Relaxed structures: C2/m CuAl(001) on Fm-3m Au(100)

1 cell of CuAl(001) on 3 of Au(100), with [010] along [001]; the film is strained by +3.4% and +1.2% in the plane and −1.7% along its normal. The learned potential PET-MAD placed the film on the substrate, for up to three pairs of terminations. DFT then relaxed up to 6 Å on each side of the interface, with the rest of the substrate held and the rest of the film rigid, and the same atoms of each slab alone.

The interface (15 Al, 18 Au and 15 Cu atoms), relaxed in r2SCAN+rVV10:
48
Lattice="2.9074 2.9074 0 -5.8147 2.9074 0 0 0 40.32" pbc="T T F"
Au -1.451 1.448 6.655
Au -4.358 4.355 6.655
Au -1.451 4.355 6.655
Au -2.906 2.9 8.692
Au 0.001 2.9 8.692
Au -2.906 5.807 8.692
Au -1.447 1.457 10.76
Au -4.354 4.364 10.76
Au -1.447 4.364 10.76
Au -5.809 2.91 12.827
Au -2.901 2.91 12.802
Au 0.01 2.907 12.795
Au 1.453 1.462 14.835
Au -1.425 4.337 14.842
Au -1.457 1.468 14.862
Au -5.804 2.903 16.842
Au -2.87 2.873 16.987
Au -0.015 2.928 17.075
Al -1.624 4.536 18.617
Al -1.221 1.225 18.681
Cu -4.328 4.334 18.737
Cu -2.77 2.78 20.018
Cu -0.089 2.997 20.034
Al 1.418 1.5 21.24
Al -1.492 4.409 21.433
Al -1.453 1.449 21.663
Cu -3.099 3.106 22.917
Cu -2.848 5.769 22.875
Cu -1.506 1.517 24.196
Al 0.99 1.93 24.159
Al -1.098 4.015 24.232
Cu -3.075 3.073 25.527
Cu -2.808 5.735 25.458
Al -1.541 1.571 26.741
Al 1.371 1.547 26.953
Al -1.532 4.427 27.169
Cu -0.261 0.264 28.45
Cu 0.004 2.927 28.38
Al -1.979 1.995 29.697
Cu -1.562 4.48 29.703
Al -4.041 4.052 29.758
Cu -0.258 0.272 30.935
Cu 0.03 2.89 30.941
Al -1.7 4.613 32.245
Al -1.436 1.447 32.616
Al 1.312 1.603 32.675
Cu -2.937 2.946 33.619
Cu -0.345 3.262 33.689

The strained slab of C2/m CuAl(001) alone (15 Al and 15 Cu atoms), relaxed in r2SCAN+rVV10:
30
Lattice="2.9074 2.9074 0 -5.8147 2.9074 0 0 0 28" pbc="T T F"
Cu -4.297 4.31 6.564
Al -1.866 4.782 6.556
Al -0.9 0.916 6.753
Cu -2.694 2.706 7.623
Cu -0.108 3.029 7.696
Al 1.415 1.506 9.005
Al -1.456 4.375 9.222
Al -1.483 1.495 9.469
Cu -2.848 5.769 10.649
Cu -3.121 3.127 10.698
Al 0.989 1.929 11.928
Cu -1.507 1.516 11.965
Al -1.098 4.014 12.001
Cu -2.809 5.734 13.227
Cu -3.075 3.072 13.296
Al -1.541 1.57 14.51
Al 1.371 1.546 14.722
Al -1.532 4.426 14.938
Cu 0.004 2.926 16.149
Cu -0.261 0.263 16.219
Al -1.979 1.994 17.466
Al -4.041 4.051 17.527
Cu -1.562 4.479 17.472
Cu -0.258 0.271 18.704
Cu 0.029 2.889 18.71
Al -1.7 4.612 20.014
Al -1.437 1.446 20.385
Al 1.311 1.602 20.444
Cu -2.938 2.945 21.388
Cu -0.345 3.261 21.458

The interface (15 Al, 18 Au and 15 Cu atoms), relaxed in r2SCAN+rVV10:
48
Lattice="2.9074 2.9074 0 -5.8147 2.9074 0 0 0 40.32" pbc="T T F"
Au -1.451 1.448 6.73
Au -4.358 4.355 6.73
Au -1.451 4.355 6.73
Au -2.906 2.9 8.767
Au 0.001 2.9 8.767
Au -2.906 5.807 8.767
Au -1.447 1.457 10.835
Au -4.354 4.364 10.835
Au -1.447 4.364 10.835
Au 0.007 0.009 12.863
Au -2.889 2.906 12.889
Au 0 2.922 12.888
Au -1.44 1.456 14.937
Au 1.463 1.462 14.88
Au -1.457 4.386 14.94
Au 0.073 2.855 16.92
Au -2.981 3.006 16.966
Au 0.004 0.018 17.084
Cu -1.537 1.558 18.581
Cu -1.346 4.281 18.591
Al -0.045 0.074 19.726
Al -2.981 3.01 19.848
Al 0.023 2.9 20.101
Cu -4.296 4.323 21.366
Cu -1.629 4.563 21.36
Al -0.483 0.51 22.607
Al -2.564 2.588 22.689
Cu -0.067 3.001 22.666
Cu -4.283 4.319 23.912
Cu -1.642 4.564 23.981
Al -0.109 3.062 25.195
Al -0.103 0.131 25.406
Al -3.006 3.01 25.623
Cu -1.47 1.51 26.834
Cu 1.172 1.755 26.904
Al -0.54 3.475 28.129
Cu -3.036 3.063 28.166
Al -2.627 5.561 28.202
Cu -1.429 1.456 29.433
Cu 1.203 1.73 29.476
Al -3.066 3.087 30.648
Al -0.185 3.118 30.894
Al -0.15 0.174 31.131
Cu -1.511 4.447 32.425
Cu -1.851 1.88 32.484
Al -3.623 3.654 33.392
Cu -0.235 0.268 33.571
Al 0.226 2.712 33.588

The strained slab of C2/m CuAl(001) alone (15 Al and 15 Cu atoms), relaxed in r2SCAN+rVV10:
30
Lattice="2.9074 2.9074 0 -5.8147 2.9074 0 0 0 28" pbc="T T F"
Cu -1.631 1.666 6.622
Cu -1.28 4.222 6.576
Al -0.042 0.077 7.55
Al -3.166 3.203 7.551
Al 0.085 2.853 7.97
Cu -4.281 4.317 9.305
Cu -1.645 4.584 9.278
Al -0.495 0.534 10.456
Al -2.572 2.604 10.524
Cu -0.077 3.022 10.524
Cu -4.288 4.333 11.785
Cu -1.647 4.578 11.854
Al -0.113 3.076 13.068
Al -0.108 0.145 13.279
Al -3.011 3.025 13.496
Cu -1.475 1.524 14.706
Cu 1.167 1.769 14.777
Cu -3.041 3.077 16.039
Al -0.544 3.49 16.002
Al -2.632 5.575 16.075
Cu -1.434 1.47 17.306
Cu 1.198 1.744 17.349
Al -3.07 3.101 18.521
Al -0.19 3.132 18.767
Al -0.155 0.188 19.004
Cu -1.516 4.462 20.297
Cu -1.855 1.894 20.357
Al -3.628 3.668 21.264
Cu -0.24 0.282 21.444
Al 0.221 2.726 21.461

The interface (15 Al, 18 Au and 15 Cu atoms), relaxed in r2SCAN+rVV10:
48
Lattice="2.9074 2.9074 0 -5.8147 2.9074 0 0 0 40.32" pbc="T T F"
Au -1.451 1.448 6.729
Au -4.358 4.355 6.729
Au -1.451 4.355 6.729
Au -2.906 2.9 8.766
Au 0.001 2.9 8.766
Au -2.906 5.807 8.766
Au -1.447 1.457 10.834
Au -4.354 4.364 10.834
Au -1.447 4.364 10.834
Au -5.799 2.908 12.885
Au -2.908 2.92 12.89
Au 0.007 2.915 12.862
Au -1.447 1.464 14.886
Au 1.454 1.471 14.933
Au -1.441 4.362 14.936
Au -0.079 0.098 16.944
Au -2.815 2.83 16.953
Au 0.003 2.921 17.103
Cu -4.211 4.23 18.59
Cu -1.603 4.527 18.615
Al -0.443 0.461 19.701
Al -2.481 2.498 19.749
Cu -0.002 2.925 19.813
Cu -4.235 4.256 21.075
Cu -1.574 4.5 21.102
Al -0.057 2.998 22.329
Al -0.046 0.065 22.529
Al -2.932 2.953 22.74
Cu -1.414 1.45 23.959
Cu 1.228 1.695 24.029
Cu -2.98 3.003 25.292
Al -0.484 3.416 25.254
Al -2.571 5.501 25.327
Cu -1.374 1.407 26.553
Cu 1.267 1.651 26.623
Al -3.015 3.057 27.836
Al -0.102 3.033 28.048
Al -0.098 0.098 28.265
Cu -1.742 1.766 29.5
Cu -1.464 4.406 29.477
Cu -0.145 0.17 30.758
Al 0.273 2.663 30.801
Al -3.456 3.488 30.754
Cu -1.727 1.757 32.118
Cu -1.455 4.395 32.085
Al -0.139 0.164 33.306
Al -0.026 2.959 33.599
Al -3.173 3.203 33.584

The strained slab of C2/m CuAl(001) alone (15 Al and 15 Cu atoms), relaxed in r2SCAN+rVV10:
30
Lattice="2.9074 2.9074 0 -5.8147 2.9074 0 0 0 28" pbc="T T F"
Cu -4.118 4.144 6.505
Cu -1.723 4.657 6.52
Al -0.466 0.492 7.461
Al -2.491 2.518 7.513
Cu -0.017 2.949 7.648
Cu -4.263 4.284 8.966
Cu -1.573 4.512 8.981
Al -0.065 3.009 10.178
Al -0.085 0.104 10.345
Al -2.926 2.963 10.566
Cu -1.428 1.464 11.807
Cu 1.214 1.708 11.877
Cu -2.993 3.016 13.14
Al -0.497 3.429 13.102
Al -2.585 5.514 13.175
Cu -1.388 1.42 14.402
Cu 1.253 1.665 14.471
Al -3.028 3.07 15.684
Al -0.116 3.047 15.896
Al -0.111 0.112 16.113
Cu -1.755 1.779 17.348
Cu -1.477 4.419 17.325
Cu -0.158 0.183 18.606
Al 0.26 2.676 18.649
Al -3.47 3.501 18.603
Cu -1.468 4.408 19.933
Cu -1.74 1.77 19.966
Al -0.152 0.177 21.154
Al -0.039 2.972 21.447
Al -3.187 3.216 21.432
